Relaxed structures from a DFT study of interstitial H in amorphous Ga-Zn oxide (Ga:Zn = 1:1)

They can include metastable forms and reference structures, such as a clean host or a free molecule. Learned potentials proposed many of the starting structures, and made any amorphous part.

A periodic cell (Ga36HO90Zn36, charge +1), relaxed in r2SCAN:
163
Lattice="12.6629 0 0 0 12.6629 0 0 0 12.6629" pbc="T T T"
Zn 4.112 6.517 0.074
O 12.038 12.03 0.071
Ga 1.3 5.142 0.224
O 0.876 6.941 0.247
Zn 7.626 12.456 0.328
O 9.26 0.851 0.45
O 6.54 1.535 0.379
Ga 0.591 10.666 0.375
Zn 2.303 0.47 0.479
O 3.538 1.952 0.533
Ga 3.639 9.902 0.488
O 2.328 11.18 0.598
Ga 10.886 0.412 1.137
Ga 12.327 7.935 1.149
O 11.928 1.973 1.231
O 7.979 3.776 1.251
O 8.895 6.345 1.42
Ga 6.994 6.274 1.518
Ga 7.663 9.521 1.506
O 0.502 4.248 1.644
Ga 9.572 4.539 1.596
O 7.053 11.222 1.69
O 0.426 9.501 1.791
O 4.213 6.494 2.084
O 6.609 8.089 2.051
O 1.433 0.654 2.237
Zn 6.851 2.55 2.17
O 3.873 9.376 2.198
Ga 3.845 2.256 2.323
O 5.16 3.489 2.388
Ga 0.697 2.431 2.475
O 9.272 9.255 2.465
O 10.494 12.234 2.725
O 11.668 7.216 2.763
Ga 4.934 8.025 2.833
O 4.347 0.541 2.93
Zn 9.641 7.397 2.977
Zn 2.015 9.39 2.961
O 2.422 3.032 3.136
O 10.568 4.332 3.064
Zn 12.3 5.217 3.099
Zn 6.105 12.228 3.129
Ga 4.671 5.063 3.186
O 6.511 5.613 3.187
Ga 2.645 0.005 3.466
O 7.341 1.186 3.505
Ga 10.086 10.568 3.463
Zn 9.128 0.46 3.866
O 2.599 10.896 4.027
O 12.639 2.57 4.213
O 1.421 8.111 4.272
Ga 12.272 8.244 4.312
O 9.001 6.484 4.474
O 11.47 9.911 4.502
Ga 7.648 5.307 4.633
O 5.993 11.047 4.646
Zn 10.254 3.314 4.718
O 8.202 3.569 4.745
O 3.75 5.306 4.741
O 4.87 8.278 4.651
O 8.882 11.305 4.669
O 0.659 5.347 4.84
Zn 1.667 3.553 4.87
Zn 4.308 10.224 4.894
Ga 7.05 2.186 5.125
Zn 2.332 6.605 5.134
O 2.323 0.641 5.17
Zn 12.392 1.041 5.256
O 10.32 1.335 5.28
O 5.341 2.686 5.348
Ga 7.491 10.576 5.632
O 11.332 7.439 5.668
Zn 3.863 1.548 5.849
Zn 1.823 11.45 5.769
Ga 6.135 7.721 5.912
O 7.721 8.731 5.867
Zn 9.321 7.543 6.042
Ga 12.03 5.765 6.092
O 6.619 5.936 6.053
Zn 4.498 4.308 6.231
O 10.837 4.375 6.258
Zn 11.449 10.62 6.348
O 0.1 12.119 6.277
O 7.74 0.959 6.37
O 2.705 3.177 6.457
O 3.28 10.435 6.644
Ga 9.552 0.606 6.814
O 4.749 0.319 7.099
O 2.403 7.05 7.054
O 10.058 11.547 7.272
O 7.079 11.077 7.386
O 5.312 8.181 7.496
Zn 3.321 8.682 7.542
O 0.02 9.377 7.535
Ga 6.523 0.167 7.572
Ga 9.937 4.807 7.798
O 9.303 6.585 7.776
O 8.403 3.842 7.888
Zn 6.949 5.074 7.883
O 12.118 6.1 7.888
Ga 3.853 11.618 7.946
O 5.179 4.287 7.988
Zn 0.574 0.126 8.07
O 0.306 2.074 8.067
Ga 1.874 3.031 8.075
H 0.585 9.912 8.118
Ga 12.352 7.803 8.495
Zn 6.497 9.518 8.533
O 9.793 1.251 8.563
Ga 2.279 6.333 8.72
O 2.4 12.415 8.722
O 1.623 4.612 8.927
O 6.578 1.318 9.011
Zn 5.174 2.666 8.994
Zn 5.253 6.82 8.998
Zn 8.213 2.346 9.101
Zn 11.368 2.273 9.165
O 5.024 10.953 9.202
Zn 10.307 11.777 9.163
O 3.144 2.495 9.373
Ga 9.267 7.513 9.351
O 2.721 9.078 9.351
O 10.776 4.274 9.463
O 8.106 8.878 9.523
O 12.181 12.151 9.518
O 10.966 8.327 9.598
O 6.912 6.034 9.663
Zn 12.611 5.111 9.786
O 3.697 6.147 9.834
O 0.853 7.056 9.781
Ga 2.808 0.849 10.135
O 5.619 8.447 10.133
Ga 4.077 9.268 10.502
Zn 3.372 4.332 10.554
O 10.126 10.803 10.808
Ga 5.546 11.805 10.77
O 8.213 3.464 10.854
Ga 9.642 4.636 10.917
O 9.31 6.438 10.909
O 4.46 0.607 10.969
O 5.176 3.411 10.961
Zn 6.569 4.728 11.048
Zn 8.309 10.202 10.954
Ga 12.415 0.27 11.121
O 11.467 1.858 11.089
Ga 11.31 9.45 11.073
Zn 6.922 7.582 11.185
O 7.284 11.798 11.187
Zn 1.556 8.065 11.278
O 1.511 0.753 11.395
O 0.329 4.282 11.543
O 0.434 9.711 11.454
O 4.688 10.526 11.812
Ga 5.023 1.998 12.129
O 3.347 8.324 12.124
Ga 11.891 3.102 12.416
O 3.021 4.998 12.356
O 7.977 8.855 12.43
Zn 8.342 2.41 12.483
O 6.205 6.161 12.507
O 10.391 4.232 12.584
Zn 9.404 7.481 12.559
O 11.001 8.462 12.647

A periodic cell (Ga36HO90Zn36, charge +1), relaxed in HSE06:
163
Lattice="12.6629 0 0 0 12.6629 0 0 0 12.6629" pbc="T T T"
Zn 4.112 6.551 0.123
O 12.058 12.029 0.069
Ga 1.318 5.146 0.231
O 0.861 6.929 0.188
Zn 7.635 12.444 0.328
O 9.29 0.809 0.413
O 6.563 1.523 0.382
Ga 0.592 10.651 0.356
Zn 2.32 0.461 0.472
O 3.573 1.935 0.516
Ga 3.625 9.89 0.488
O 2.322 11.168 0.581
Ga 10.901 0.401 1.136
Ga 12.339 7.926 1.113
O 11.944 1.962 1.234
O 8.044 3.717 1.254
O 8.893 6.331 1.418
Ga 6.998 6.31 1.534
Ga 7.672 9.519 1.522
O 0.511 4.24 1.634
Ga 9.598 4.537 1.592
O 7.066 11.217 1.698
O 0.439 9.484 1.765
O 4.218 6.507 2.118
O 6.61 8.103 2.079
O 1.467 0.657 2.231
Zn 6.861 2.553 2.169
O 3.874 9.369 2.19
Ga 3.855 2.25 2.306
O 5.166 3.482 2.393
Ga 0.716 2.42 2.479
O 9.275 9.25 2.472
O 11.685 7.212 2.728
O 10.489 12.225 2.719
O 4.358 0.539 2.911
Ga 4.935 8.039 2.854
Zn 9.668 7.382 2.965
Zn 2.016 9.396 2.955
O 2.44 3.035 3.113
O 10.576 4.341 3.071
Zn 12.315 5.206 3.098
Zn 6.117 12.225 3.137
Ga 4.676 5.056 3.187
O 6.515 5.596 3.172
Ga 2.669 0 3.461
O 7.357 1.187 3.511
Ga 10.083 10.564 3.463
Zn 9.139 0.446 3.881
O 2.616 10.893 4.023
O 0.025 2.555 4.215
O 1.415 8.106 4.244
Ga 12.272 8.248 4.277
O 8.967 6.512 4.461
O 11.476 9.913 4.485
Ga 7.636 5.322 4.631
Zn 10.219 3.342 4.737
O 3.757 5.295 4.739
O 4.872 8.292 4.664
O 5.99 11.066 4.67
O 8.88 11.289 4.674
O 8.187 3.586 4.753
O 0.671 5.345 4.843
Zn 1.704 3.548 4.863
Zn 4.31 10.228 4.922
Ga 7.065 2.182 5.122
Zn 2.333 6.608 5.12
O 2.36 0.625 5.159
Zn 12.382 1.049 5.275
O 10.324 1.343 5.285
O 5.361 2.671 5.349
O 11.315 7.429 5.6
Ga 7.484 10.587 5.653
Zn 1.837 11.456 5.756
Zn 3.888 1.531 5.856
Ga 6.118 7.727 5.934
O 7.692 8.747 5.9
O 6.614 5.951 6.046
Zn 9.299 7.545 6.038
Ga 12.025 5.775 6.064
Zn 4.527 4.289 6.227
O 10.84 4.389 6.247
Zn 11.454 10.625 6.337
O 0.115 12.111 6.279
O 7.76 0.966 6.372
O 2.738 3.139 6.455
O 3.274 10.446 6.677
Ga 9.567 0.613 6.821
O 2.362 7.088 7.028
O 4.773 0.324 7.126
O 10.072 11.559 7.273
O 7.066 11.088 7.407
O 5.276 8.159 7.513
O 12.63 9.349 7.549
Ga 6.547 0.189 7.582
Zn 3.287 8.689 7.585
Ga 10.025 4.899 7.821
O 9.214 6.62 7.783
O 8.493 3.908 7.931
Zn 7.016 5.106 7.885
O 11.897 6.136 7.862
Ga 1.854 3.012 8.043
O 5.238 4.313 7.974
Ga 3.862 11.638 7.958
Zn 0.581 0.085 8.088
O 0.312 2.021 8.062
H 0.553 9.863 8.121
Ga 12.263 7.791 8.506
Zn 6.46 9.492 8.534
O 9.81 1.252 8.565
O 1.381 4.638 8.62
Ga 2.201 6.267 8.633
O 2.433 12.481 8.72
O 6.606 1.368 8.989
Zn 5.198 2.716 9.004
Zn 5.191 6.758 9.019
Zn 8.248 2.387 9.084
Zn 11.385 2.279 9.165
O 4.987 10.92 9.225
Zn 10.314 11.803 9.171
O 3.104 2.597 9.418
Ga 9.214 7.518 9.367
O 2.672 9.063 9.405
O 10.806 4.277 9.498
O 12.191 12.134 9.545
O 10.908 8.336 9.62
O 8.042 8.867 9.57
O 6.877 6.036 9.687
O 0.802 7.018 9.724
Zn 12.615 5.092 9.831
O 3.593 6.042 9.754
Ga 2.814 0.915 10.134
O 5.545 8.391 10.138
Ga 4.061 9.289 10.508
Zn 3.442 4.317 10.646
O 10.105 10.804 10.803
Ga 5.524 11.797 10.775
O 4.479 0.632 10.927
O 8.244 3.467 10.877
Ga 9.665 4.635 10.931
O 9.292 6.427 10.91
O 5.222 3.407 10.982
Zn 8.297 10.206 10.976
Ga 12.434 0.279 11.129
O 11.499 1.867 11.094
Zn 6.619 4.733 11.088
Ga 11.282 9.457 11.084
Zn 6.894 7.594 11.18
Zn 1.563 8.079 11.184
O 7.256 11.794 11.19
O 1.529 0.758 11.392
O 0.407 9.694 11.446
O 0.407 4.239 11.545
O 4.671 10.531 11.821
Ga 5.06 1.978 12.125
O 3.333 8.325 12.127
Ga 11.927 3.102 12.427
O 3.052 5.012 12.409
O 7.964 8.85 12.448
Zn 8.376 2.38 12.484
O 6.21 6.171 12.534
O 10.447 4.259 12.589
Zn 9.393 7.476 12.556
O 10.987 8.461 12.649

A periodic cell (Ga36HO90Zn36, charge +1), relaxed in r2SCAN:
163
Lattice="12.6629 0 0 0 12.6629 0 0 0 12.6629" pbc="T T T"
Ga 1.291 5.173 0.113
O 12.04 12.058 0.059
O 0.91 6.976 0.175
Ga 0.589 10.686 0.313
Zn 2.353 0.517 0.434
O 6.546 1.555 0.389
Ga 3.621 9.939 0.392
Zn 7.632 12.474 0.396
O 9.26 0.856 0.498
O 3.543 2.039 0.529
O 2.331 11.223 0.471
Ga 12.302 7.915 1.111
Ga 10.886 0.4 1.165
O 11.898 1.958 1.255
O 7.976 3.761 1.268
O 8.865 6.365 1.387
O 0.432 4.186 1.452
Ga 6.985 6.361 1.476
Ga 7.719 9.518 1.549
Ga 9.549 4.577 1.603
O 0.415 9.5 1.703
O 7.08 11.209 1.724
O 4.199 6.502 2.01
O 6.57 8.142 2.033
O 3.753 9.345 2.089
O 1.445 0.656 2.171
Zn 6.866 2.533 2.207
Ga 3.821 2.277 2.33
Ga 0.675 2.396 2.446
O 5.168 3.464 2.471
O 11.64 6.979 2.502
O 9.335 9.21 2.49
O 10.511 12.196 2.749
Ga 4.871 8.066 2.753
O 4.341 0.538 2.865
O 10.57 4.27 3.041
Zn 12.303 5.209 3.021
Zn 9.811 7.333 2.989
Zn 1.907 9.396 2.955
O 2.37 3.086 3.074
Ga 4.669 5.092 3.135
O 6.497 5.641 3.119
Zn 6.065 12.195 3.136
Ga 2.648 12.659 3.396
O 7.3 1.127 3.533
Ga 10.147 10.515 3.499
Zn 9.087 0.386 3.854
O 2.553 10.911 3.975
O 12.607 2.554 4.181
O 8.965 6.42 4.397
O 1.45 8.157 4.387
Ga 7.64 5.217 4.527
O 4.818 8.24 4.577
O 11.52 9.999 4.632
O 5.946 10.928 4.581
Zn 10.207 3.269 4.667
O 8.159 3.48 4.696
O 3.782 5.314 4.712
O 8.878 11.234 4.656
O 0.69 5.294 4.821
Zn 1.658 3.461 4.863
Zn 4.229 10.194 4.942
O 2.308 0.74 5.052
Zn 2.366 6.58 5.096
Ga 12.506 8.523 5.124
Zn 12.274 1.067 5.246
Ga 7.021 2.099 5.181
O 10.232 1.306 5.3
O 5.328 2.623 5.458
O 11.249 7.284 5.557
Ga 7.458 10.496 5.555
Ga 6.142 7.611 5.721
Zn 1.82 11.622 5.727
O 7.683 8.64 5.811
Zn 3.864 1.444 5.933
Ga 12.016 5.658 6.043
O 6.628 5.842 5.959
Zn 9.268 7.439 5.984
Zn 4.499 4.274 6.197
O 10.804 4.304 6.247
O 0.098 12.238 6.325
O 7.632 0.857 6.434
Zn 11.444 10.783 6.438
O 2.716 3.161 6.458
O 3.11 10.446 6.562
Ga 9.437 0.594 6.844
O 4.646 0.057 7.013
O 2.609 7.183 7.014
O 0.136 9.129 7.015
H 4.267 7.787 7.107
O 5.227 7.9 7.327
O 7.142 10.969 7.309
O 10.018 11.574 7.345
Zn 2.149 9.036 7.516
Ga 9.843 4.718 7.749
Ga 6.357 12.652 7.67
O 8.31 3.769 7.819
Zn 6.932 5.07 7.815
O 12.238 6.075 7.848
O 9.32 6.537 7.752
O 5.098 4.426 8.009
Zn 0.604 0.212 8.113
O 0.308 2.183 8.131
Ga 1.907 3.067 8.082
Ga 3.746 11.381 8.095
Ga 12.339 7.845 8.32
O 9.724 1.262 8.596
Ga 2.349 6.385 8.642
Zn 6.608 9.625 8.596
O 2.43 12.552 8.698
O 1.694 4.694 8.906
O 6.482 1.337 8.974
Zn 5.186 2.754 8.972
Zn 5.282 6.707 8.966
Zn 8.13 2.323 9.116
O 3.039 9.806 9.09
O 5.371 11.29 9.09
Zn 11.337 2.214 9.212
Zn 10.266 11.9 9.226
Ga 9.317 7.485 9.321
O 3.174 2.576 9.395
O 10.715 4.235 9.387
O 10.999 8.395 9.44
O 1.113 7.532 9.473
O 12.124 12.356 9.54
Zn 12.569 4.944 9.588
O 6.969 6.032 9.63
O 8.135 8.823 9.626
O 3.684 6.276 9.876
O 5.62 8.485 9.931
Ga 2.845 0.913 10.14
Ga 4.081 9.239 10.441
Zn 3.402 4.385 10.52
O 10.144 10.813 10.788
Ga 5.603 11.884 10.808
O 8.229 3.468 10.854
Ga 9.678 4.624 10.912
O 9.407 6.436 10.872
O 4.45 0.631 11.049
O 5.21 3.466 10.959
Ga 11.34 9.469 10.979
Zn 8.351 10.225 11.044
Zn 6.627 4.761 11.06
Zn 6.946 7.658 11.081
Ga 12.427 0.39 11.174
O 11.465 1.964 11.164
O 7.34 11.836 11.245
Zn 1.451 8.056 11.298
O 1.525 0.869 11.385
O 0.258 4.395 11.431
O 0.454 9.769 11.363
O 4.739 10.502 11.724
O 3.32 8.362 11.967
Ga 5.041 2.061 12.144
O 3.025 5.011 12.316
O 6.206 6.249 12.442
Zn 8.367 2.42 12.503
Ga 11.927 3.212 12.512
Zn 9.431 7.48 12.544
O 11.04 8.451 12.519
O 7.993 8.859 12.455
O 10.378 4.27 12.6
Zn 4.122 6.531 12.661

A periodic cell (Ga36HO90Zn36, charge +1), relaxed in HSE06:
163
Lattice="12.6629 0 0 0 12.6629 0 0 0 12.6629" pbc="T T T"
Zn 4.122 6.527 0.008
Ga 1.286 5.176 0.111
O 12.046 12.059 0.062
O 0.913 6.977 0.17
Ga 0.586 10.683 0.311
Zn 2.367 0.508 0.43
O 6.551 1.555 0.383
Ga 3.613 9.93 0.384
Zn 7.632 12.475 0.392
O 9.272 0.837 0.476
O 3.56 2.03 0.522
O 2.327 11.212 0.466
Ga 12.305 7.912 1.103
Ga 10.887 0.397 1.165
O 11.903 1.95 1.257
O 8.001 3.733 1.28
O 0.433 4.177 1.442
O 8.858 6.356 1.387
Ga 6.983 6.378 1.476
Ga 9.551 4.576 1.605
Ga 7.726 9.518 1.552
O 0.416 9.495 1.694
O 7.089 11.206 1.725
O 4.214 6.505 2.014
O 6.572 8.149 2.036
O 3.746 9.331 2.074
O 1.461 0.653 2.164
Zn 6.854 2.535 2.203
Ga 3.817 2.276 2.32
Ga 0.679 2.38 2.447
O 5.158 3.464 2.477
O 11.637 6.967 2.479
O 9.336 9.214 2.494
Ga 4.874 8.073 2.749
O 10.504 12.193 2.747
O 4.342 0.538 2.847
O 10.564 4.272 3.047
Zn 12.3 5.202 3.014
Zn 9.817 7.331 2.982
Zn 1.902 9.392 2.956
O 2.367 3.079 3.062
Ga 4.674 5.094 3.136
O 6.501 5.632 3.106
Zn 6.07 12.196 3.137
Ga 2.659 12.653 3.386
O 7.305 1.134 3.537
Ga 10.145 10.517 3.502
Zn 9.085 0.378 3.867
O 2.559 10.909 3.965
O 12.623 2.535 4.177
O 8.953 6.44 4.394
O 1.431 8.154 4.385
Ga 7.636 5.234 4.523
O 4.835 8.254 4.566
O 11.514 10.001 4.635
O 5.945 10.948 4.599
Zn 10.18 3.291 4.683
O 8.143 3.498 4.705
O 3.786 5.321 4.707
O 8.873 11.224 4.657
O 0.678 5.289 4.827
Zn 1.654 3.45 4.855
Zn 4.231 10.195 4.947
O 2.332 0.731 5.037
Zn 2.346 6.569 5.096
Ga 12.499 8.528 5.134
Zn 12.247 1.065 5.249
Ga 7.022 2.103 5.177
O 10.221 1.313 5.308
O 5.331 2.614 5.45
O 11.244 7.289 5.555
Ga 7.453 10.503 5.565
Ga 6.128 7.619 5.734
Zn 1.83 11.63 5.716
O 7.662 8.652 5.841
Zn 3.872 1.435 5.932
Ga 12.008 5.668 6.043
O 6.641 5.861 5.956
Zn 9.252 7.438 5.992
Zn 4.487 4.255 6.189
O 10.796 4.319 6.255
O 0.111 12.244 6.327
O 7.635 0.871 6.435
Zn 11.455 10.796 6.436
O 2.707 3.15 6.456
O 3.112 10.456 6.567
Ga 9.433 0.601 6.853
O 4.648 0.062 7.032
O 2.596 7.177 7.013
O 0.134 9.127 7.018
H 4.223 7.72 7.087
O 5.175 7.865 7.313
O 7.15 10.991 7.315
O 10.029 11.588 7.344
Zn 2.162 9.036 7.514
Ga 6.361 0.004 7.666
O 8.319 3.785 7.834
Ga 9.848 4.73 7.761
Zn 6.926 5.066 7.809
O 12.231 6.085 7.843
O 9.327 6.544 7.762
O 5.105 4.411 7.993
Zn 0.61 0.214 8.122
O 0.313 2.181 8.137
Ga 1.906 3.067 8.081
Ga 3.747 11.383 8.1
Ga 12.339 7.847 8.319
O 9.727 1.268 8.595
Ga 2.335 6.378 8.635
Zn 6.632 9.647 8.612
O 2.437 12.557 8.703
O 1.675 4.694 8.883
O 6.49 1.344 8.966
Zn 5.181 2.754 8.975
Zn 5.269 6.721 8.967
Zn 8.137 2.331 9.117
O 3.036 9.815 9.093
O 5.367 11.28 9.095
Zn 11.344 2.207 9.223
Zn 10.277 11.908 9.227
Ga 9.324 7.487 9.329
O 3.166 2.582 9.399
O 10.716 4.24 9.394
O 11.004 8.386 9.446
O 1.111 7.531 9.466
Zn 12.568 4.947 9.592
O 6.949 6.034 9.627
O 8.141 8.82 9.636
O 12.123 12.383 9.552
O 3.672 6.259 9.857
O 5.62 8.494 9.923
Ga 2.85 0.918 10.139
Ga 4.088 9.254 10.434
Zn 3.412 4.386 10.527
O 10.149 10.799 10.776
Ga 5.599 11.878 10.807
O 8.239 3.472 10.863
Ga 9.686 4.623 10.918
O 9.393 6.43 10.872
O 4.459 0.633 11.037
O 5.215 3.464 10.962
Ga 11.34 9.459 10.982
Zn 6.634 4.76 11.057
Zn 6.944 7.653 11.069
Zn 8.363 10.219 11.063
Ga 12.438 0.4 11.187
O 11.489 1.975 11.175
Zn 1.455 8.058 11.292
O 7.329 11.817 11.251
O 1.538 0.857 11.385
O 0.25 4.406 11.437
O 0.446 9.764 11.369
O 4.728 10.507 11.724
O 3.325 8.367 11.951
Ga 5.05 2.055 12.137
O 3.017 5.017 12.316
O 6.21 6.252 12.447
Zn 8.379 2.414 12.51
Ga 11.933 3.22 12.527
Zn 9.432 7.472 12.546
O 11.042 8.439 12.514
O 7.996 8.853 12.465
O 10.382 4.271 12.605

A periodic cell (Ga36HO90Zn36, charge -1), relaxed in r2SCAN:
163
Lattice="12.6629 0 0 0 12.6629 0 0 0 12.6629" pbc="T T T"
Zn 4.103 6.538 0.042
O 12.026 12.016 0.007
O 10.971 8.467 0.059
Ga 1.315 5.104 0.199
O 0.847 6.886 0.295
Ga 0.536 10.608 0.273
Zn 2.332 0.487 0.419
O 6.535 1.568 0.371
Ga 3.579 9.92 0.365
O 2.269 11.187 0.44
Zn 7.633 12.487 0.379
O 9.252 0.9 0.467
O 3.55 2.011 0.484
Ga 10.896 0.413 1.086
O 11.975 1.928 1.21
O 7.946 3.841 1.215
Ga 12.283 7.871 1.238
Ga 6.999 6.253 1.467
O 8.873 6.353 1.45
Ga 7.67 9.518 1.54
O 0.524 4.198 1.601
Ga 9.566 4.566 1.6
O 0.438 9.471 1.703
O 7.06 11.219 1.699
O 6.558 8.086 1.941
O 4.168 6.477 2.042
O 3.838 9.32 2.036
O 1.506 0.67 2.178
Zn 6.879 2.582 2.172
Ga 3.879 2.24 2.288
Ga 0.76 2.424 2.432
O 5.176 3.499 2.353
O 9.241 9.213 2.491
O 11.588 6.952 2.618
O 10.483 12.228 2.655
O 4.378 0.511 2.816
Ga 4.907 8.025 2.766
Zn 2.003 9.358 2.877
O 10.558 4.204 3.032
Zn 9.757 7.378 3.034
O 2.481 3.061 3.093
Zn 12.288 5.174 3.102
O 6.485 5.649 3.143
Zn 6.107 12.222 3.126
Ga 4.655 5.059 3.155
Ga 10.066 10.565 3.411
Ga 2.693 12.625 3.408
O 7.334 1.188 3.472
Zn 9.141 0.49 3.789
O 2.625 10.857 3.904
O 0.035 2.642 4.136
O 1.448 7.987 4.098
O 11.425 9.966 4.436
O 9.063 6.405 4.491
Ga 7.627 5.329 4.582
O 4.892 8.269 4.573
O 5.999 11.013 4.604
O 8.87 11.358 4.586
Zn 10.106 3.386 4.732
O 8.092 3.564 4.712
O 3.766 5.271 4.731
Zn 1.731 3.523 4.847
O 0.709 5.295 4.858
Ga 12.613 8.622 4.935
Zn 4.307 10.204 4.922
O 2.358 0.598 5.083
Ga 7.009 2.125 5.128
Zn 2.356 6.573 5.067
Zn 12.291 1.228 5.221
O 10.223 1.401 5.239
O 5.284 2.581 5.29
Ga 7.527 10.568 5.556
O 11.405 7.442 5.681
O 7.806 8.719 5.672
Zn 1.706 11.423 5.664
Ga 6.188 7.758 5.838
Zn 3.867 1.392 5.918
O 6.587 5.94 5.974
Zn 9.386 7.543 6.026
Ga 12.079 5.761 6.08
Zn 4.516 4.203 6.185
O 10.852 4.386 6.213
O 0.632 9.786 6.247
Zn 11.55 10.847 6.227
O 0.045 12.43 6.256
O 7.67 0.94 6.402
O 2.735 3.109 6.447
O 3.282 10.488 6.532
Ga 9.492 0.596 6.773
O 2.181 7.142 6.981
O 4.694 0.187 7.156
O 10.082 11.551 7.199
Zn 2.175 9.048 7.326
O 7.233 11.053 7.312
O 5.523 8.231 7.442
Ga 6.446 0.036 7.639
Zn 7.008 5.034 7.729
Ga 10.042 4.861 7.808
O 9.284 6.596 7.765
O 8.502 3.854 7.853
O 5.259 4.22 7.921
O 11.994 5.966 7.94
Zn 0.635 0.185 8.038
H 12.414 9.026 8.037
Ga 1.918 3.033 8.069
Ga 3.774 11.378 8.068
O 0.331 2.147 8.151
O 9.791 1.231 8.521
Zn 6.542 9.557 8.467
Ga 2.263 6.372 8.616
Ga 12.099 7.671 8.664
O 2.437 12.508 8.703
Zn 5.325 6.905 8.83
O 1.674 4.644 8.862
O 6.608 1.287 9.016
Zn 8.22 2.346 9.027
Zn 5.232 2.638 8.977
O 2.911 9.726 9.04
O 5.336 11.153 9.094
Zn 10.37 11.75 9.08
Zn 11.348 2.231 9.171
O 3.203 2.557 9.381
O 7.035 6.106 9.439
Ga 8.831 7.254 9.433
O 10.779 4.238 9.511
O 12.189 12.246 9.47
O 3.748 6.22 9.638
O 8.021 8.872 9.588
Zn 12.651 5.013 9.758
O 0.882 7.031 9.77
O 10.732 7.935 9.877
Ga 2.849 0.898 10.118
O 5.51 8.409 10.133
Zn 3.454 4.417 10.437
Ga 3.966 9.243 10.398
O 10.172 10.741 10.697
O 8.202 3.435 10.813
Ga 5.589 11.845 10.765
O 5.253 3.513 10.927
Zn 6.671 4.866 10.913
Zn 8.346 10.244 10.921
O 4.492 0.65 10.979
Ga 9.656 4.566 10.954
Ga 12.439 0.296 11.092
O 11.438 1.852 11.111
O 9.036 6.279 11.071
Ga 11.22 9.296 11.056
O 7.307 11.802 11.265
O 1.521 0.83 11.36
Zn 1.382 7.932 11.393
Zn 6.729 7.883 11.415
O 0.36 9.628 11.368
O 0.348 4.242 11.523
O 4.635 10.525 11.682
O 3.238 8.341 11.971
Ga 5.048 2.089 12.092
O 3.01 5.068 12.224
Ga 11.911 3.087 12.434
O 6.172 6.226 12.447
Zn 8.306 2.432 12.462
O 8.02 8.914 12.452
O 10.411 4.203 12.614
Zn 9.413 7.445 12.568
